Relaxed surfaces of BaMgO2 (Pnma)

Miller indices refer to the conventional cell with roughly a = 6.0 Å, b = 3.6 Å, c = 11.3 Å. A slab's termination, or an adsorbate's site, needn't be the most stable one. Unless it was free, the lattice is the bulk crystal's, which may come from another functional.

A (001) slab (4 Ba, 4 Mg and 8 O atoms), relaxed in r2SCAN:
16
Lattice="3.6547 0 0 0 5.9609 0 0 0 25.8832" pbc="T T F"
O 2.741 5.53 8.322
Ba 2.741 2.307 8.919
Mg 0.914 5.387 8.888
O 0.914 3.816 10.181
O 0.914 0.986 10.253
Ba 2.741 5.386 11.407
Mg 0.914 2.513 11.775
O 2.741 1.921 12.59
O 0.914 4.04 13.293
Mg 2.741 3.448 14.108
Ba 0.914 0.574 14.477
O 2.741 4.975 15.63
O 2.741 2.145 15.703
Mg 2.741 0.573 16.995
Ba 0.914 3.654 16.964
O 0.914 0.431 17.561
